Relaxed structures from a DFT study of the aqueous cleavage of the Si-N bond of Si(OSiH3)2(NH2)-NHSiH3 (a cluster model of silicon oxynitride) by F⁻; 3 further explicit waters

They can include metastable forms and fragments. Learned potentials proposed many of the starting structures.

The reactants' complex (1 F, 18 H, 2 N, 5 O and 4 Si atoms, charge -1, singlet), relaxed in B3LYP-D4 in a continuum of water:
30
pbc="F F F"
N -1.329 -0.098 1.707
Si -0.831 0.174 0.092
O -1.195 -1.218 -0.715
Si -2.235 -1.65 -1.929
O -1.619 1.375 -0.697
Si -2.747 2.569 -0.677
N 0.814 0.578 0.014
Si 1.521 1.896 -0.851
F 2.543 -1.448 1.088
O 0.712 -1.794 2.963
O 1.215 -2.963 -0.605
O 4.734 -0.061 1.161
H -1.226 0.674 2.366
H -2.228 -0.556 1.858
H -1.87 -0.957 -3.188
H -3.625 -1.293 -1.556
H -2.115 -3.113 -2.106
H -3.894 2.168 -1.526
H -3.215 2.805 0.711
H -2.139 3.807 -1.216
H 1.476 -0.097 0.431
H 2.984 1.865 -0.604
H 1.291 1.819 -2.319
H 0.984 3.204 -0.396
H -0.022 -1.267 2.574
H 1.442 -1.686 2.302
H 0.381 -2.467 -0.674
H 1.76 -2.419 0.022
H 3.886 -0.587 1.124
H 4.547 0.737 0.645

The products' complex (1 F, 18 H, 2 N, 5 O and 4 Si atoms, charge -1, singlet), relaxed in B3LYP-D4 in a continuum of water:
30
pbc="F F F"
N 1.273 0.644 1.883
Si 0.066 -0.686 0.962
O 0.62 -1.775 2.118
Si 0.364 -3.381 2.345
O 1.081 -0.476 -0.369
Si 1.343 -1.412 -1.696
N 0.639 2.392 -1.485
Si -0.495 2.027 -2.745
F -0.768 -1.981 0.127
O -1.212 0.238 1.213
O -3.476 -0.221 0.033
O -1.02 2.852 0.861
H 1.242 1.56 1.427
H 0.98 0.789 2.853
H 1.095 -3.763 3.58
H 0.892 -4.196 1.223
H -1.073 -3.7 2.541
H 2.479 -0.798 -2.429
H 1.713 -2.801 -1.328
H 0.173 -1.439 -2.607
H -2.577 -0.061 0.485
H -1.523 1.119 -2.186
H 0.089 1.367 -3.947
H -1.118 3.3 -3.183
H 1.35 3.096 -1.688
H -1.114 1.866 1.038
H -0.442 2.865 0.065
H 2.252 0.348 1.905
H -3.911 0.643 0.038
H 1.079 1.584 -1.036

An intermediate (1 F, 18 H, 2 N, 5 O and 4 Si atoms, charge -1, singlet), relaxed in B3LYP-D4 in a continuum of water:
30
pbc="F F F"
N -1.286 -0.892 0.744
Si -0.422 0.426 -0.03
O -1.256 1.349 -1.164
Si -2.168 2.706 -1.093
O 0.212 -0.66 -1.284
Si -0.129 -0.73 -2.881
N 1.195 0.901 0.387
Si 2.632 0.577 -0.501
F -1.027 1.488 1.283
O 1.171 -3.044 -0.136
O -0.028 0.622 3.734
O 0.495 -1.97 2.537
H -2.084 -0.632 1.322
H -1.537 -1.677 0.146
H -1.409 3.861 -0.549
H -2.578 3.032 -2.482
H -3.396 2.514 -0.28
H -1.568 -0.999 -3.141
H 0.255 0.502 -3.617
H 0.654 -1.859 -3.451
H 1.293 1.557 1.159
H 2.562 0.969 -1.934
H 3.088 -0.836 -0.458
H 3.712 1.396 0.12
H 1.087 -2.839 0.814
H 0.866 -2.217 -0.573
H -0.411 0.999 2.916
H 0.237 -0.281 3.464
H -0.2 -1.608 1.9
H 0.04 -2.655 3.048

An intermediate (1 F, 18 H, 2 N, 5 O and 4 Si atoms, charge -1, singlet), relaxed in B3LYP-D4 in a continuum of water:
30
pbc="F F F"
N 1.57 1.624 0.849
Si 0.099 1.135 0.094
O -0.475 1.768 -1.342
Si -1.647 2.847 -1.745
O -0.804 -0.122 0.711
Si -2.018 -0.249 1.807
N 1.073 -0.204 -0.968
Si 0.184 -0.862 -2.376
F -0.786 2.296 1.026
O -0.454 -3.645 0.203
O 1.975 -0.648 2.725
O 1.713 -2.285 0.678
H 1.95 0.205 -1.311
H 1.579 2.496 1.372
H -1.295 4.222 -1.312
H -2.955 2.47 -1.153
H -1.766 2.828 -3.223
H -3.233 0.481 1.368
H -1.61 0.246 3.145
H -2.347 -1.693 1.915
H 2.513 -2.765 0.419
H 0.767 -2.187 -2.694
H -1.244 -1.019 -2.045
H 0.377 0.038 -3.531
H 0.4 -3.12 0.394
H -1.152 -3.16 0.667
H 1.909 -1.327 1.98
H 1.831 0.196 2.247
H 2.479 1.444 0.429
H 1.367 -1.011 -0.327

An intermediate (1 F, 18 H, 2 N, 5 O and 4 Si atoms, charge -1, singlet), relaxed in B3LYP-D4 in a continuum of water:
30
pbc="F F F"
N 0.965 -1.36 -0.263
Si 0.232 0.419 -0.487
O -1.059 -0.255 -1.324
Si -2.164 0.439 -2.339
O 1.561 0.786 -1.43
Si 2.082 2.15 -2.186
N 0.196 0.674 1.213
Si -0.358 2.094 2.024
F -0.421 2.022 -0.737
O 1.103 -1.514 3.228
O -0.307 -2.979 1.639
O -2.402 -2.337 0.209
H 0.449 -1.99 0.408
H 1.931 -1.312 0.074
H -1.498 1.229 -3.4
H -3.125 1.297 -1.605
H -2.912 -0.679 -2.966
H 2.281 3.265 -1.227
H 3.387 1.825 -2.812
H 1.143 2.584 -3.25
H -1.625 -2.641 0.783
H -1.79 2.404 1.775
H 0.424 3.315 1.698
H -0.203 1.842 3.482
H 2.031 -1.657 2.992
H 0.525 -0.068 1.837
H -0.026 -3.902 1.563
H 0.575 -2.149 2.623
H -1.999 -1.656 -0.359
H 1.004 -1.844 -1.163

An intermediate (1 F, 18 H, 2 N, 5 O and 4 Si atoms, charge -1, singlet), relaxed in B3LYP-D4 in a continuum of water:
30
pbc="F F F"
N 1.219 -0.145 -1.784
Si 0.545 0.84 -0.135
O -0.052 1.764 1.245
Si 0.545 1.77 2.759
O -0.774 -0.349 -0.042
Si -2.158 -0.188 0.819
N 1.613 -0.238 0.865
Si 1.279 -1.835 1.354
F 1.88 1.923 -0.399
O -0.432 1.806 -1.256
O -1.935 0.565 -3.132
O -1.404 -2.071 -2.059
H 2.164 0.178 -1.999
H 1.278 -1.156 -1.646
H -0.18 2.842 3.503
H 1.993 2.111 2.832
H 0.335 0.517 3.53
H -1.961 -0.202 2.289
H -3.006 -1.365 0.481
H -2.93 1.03 0.464
H -1.806 -0.376 -2.901
H 2.469 -2.365 2.084
H 0.118 -1.977 2.275
H 1.021 -2.792 0.233
H 2.584 0.054 0.951
H 0.035 2.606 -1.529
H -0.614 -2.49 -2.43
H 0.648 0.016 -2.617
H -1.077 -1.522 -1.303
H -1.398 1.049 -2.45

An intermediate (1 F, 18 H, 2 N, 5 O and 4 Si atoms, charge -1, singlet), relaxed in B3LYP-D4 in a continuum of water:
30
pbc="F F F"
N 0.236 0.59 -1.925
Si 0.669 -0.392 -0.283
O 1.123 -1.194 1.187
Si 0.89 -2.635 1.892
O -0.963 -1.028 -0.291
Si -1.736 -2.277 -0.979
N -0.088 1.083 0.77
Si -1.652 0.749 1.569
F 1.203 -1.677 -1.293
O 2.207 0.448 -0.366
O -0.411 3.145 -1.016
O 2.22 3.212 -0.695
H -0.444 0.086 -2.498
H -0.15 1.543 -1.749
H 1.573 -2.628 3.214
H 1.46 -3.755 1.092
H -0.545 -2.946 2.127
H -1.783 -2.146 -2.464
H -3.135 -2.293 -0.476
H -1.12 -3.593 -0.663
H -1.098 3.771 -0.746
H -1.644 -0.511 2.331
H -1.838 1.857 2.547
H -2.754 0.836 0.593
H -0.222 1.945 0.156
H 2.78 0.174 0.362
H 1.23 3.327 -0.801
H 1.073 0.71 -2.5
H 2.303 2.24 -0.555
H 0.615 1.359 1.462

An intermediate (1 F, 18 H, 2 N, 5 O and 4 Si atoms, charge -1, singlet), relaxed in B3LYP-D4 in a continuum of water:
30
pbc="F F F"
N 0.48 -0.312 2.499
Si 0.518 0.156 0.523
O 0.689 1.843 0.961
Si -0.532 2.906 1.13
O 0.763 0.379 -1.193
Si 1.49 1.509 -2.094
N 0.608 -1.867 0.16
Si 0.739 -2.291 -1.571
F 2.236 -0.041 0.745
O -1.142 0.092 0.5
O -2.459 0.445 -1.641
O -2.212 -2.027 1.338
H -0.307 0.169 2.939
H 0.36 -1.307 2.706
H -1.425 2.6 2.283
H 0.083 4.236 1.41
H -1.379 3.075 -0.079
H 1.556 1.02 -3.498
H 2.883 1.811 -1.659
H 0.745 2.799 -2.107
H -1.803 -1.124 0.989
H -0.431 -1.8 -2.32
H 0.713 -3.78 -1.634
H 2.036 -1.854 -2.12
H -0.244 -2.285 0.56
H 1.396 -2.275 0.675
H -2 -0.056 -2.33
H -1.875 0.311 -0.79
H -2.82 -2.318 0.643
H 1.333 -0.012 2.976

A reactant or product on its own (12 H, 2 N, 2 O and 4 Si atoms, singlet), relaxed in B3LYP-D4 in a continuum of water:
20
pbc="F F F"
N -2.306 1.366 0.286
Si -0.895 0.457 0.051
N -1.25 -1.2 -0.15
Si -0.404 -2.537 0.558
O 0.185 0.458 1.293
Si 1.678 0.96 1.764
O -0.136 1.143 -1.232
Si 0.898 0.785 -2.461
H -2.97 1.105 1.011
H -2.308 2.371 0.128
H -2.029 -1.437 -0.765
H -0.885 -3.776 -0.101
H -0.645 -2.656 2.021
H 1.062 -2.414 0.361
H 2.256 -0.073 2.655
H 2.553 1.147 0.58
H 1.569 2.243 2.499
H 1.756 1.967 -2.706
H 1.743 -0.38 -2.103
H 0.127 0.47 -3.688

A reactant or product on its own (1 F, 8 H, 1 N, 2 O and 3 Si atoms, singlet), relaxed in B3LYP-D4 in a continuum of water:
15
pbc="F F F"
N 0.465 2.034 0.173
Si -0.481 0.762 0.737
F -1.518 1.191 1.903
O 0.436 -0.375 1.427
Si 1.648 -1.49 1.321
O -1.425 0.184 -0.441
Si -1.573 -0.377 -1.987
H 1.244 2.395 0.722
H 0.077 2.747 -0.44
H 1.208 -2.613 0.461
H 2.857 -0.859 0.742
H 1.934 -1.976 2.689
H -2.964 -0.852 -2.162
H -0.621 -1.492 -2.203
H -1.286 0.72 -2.941
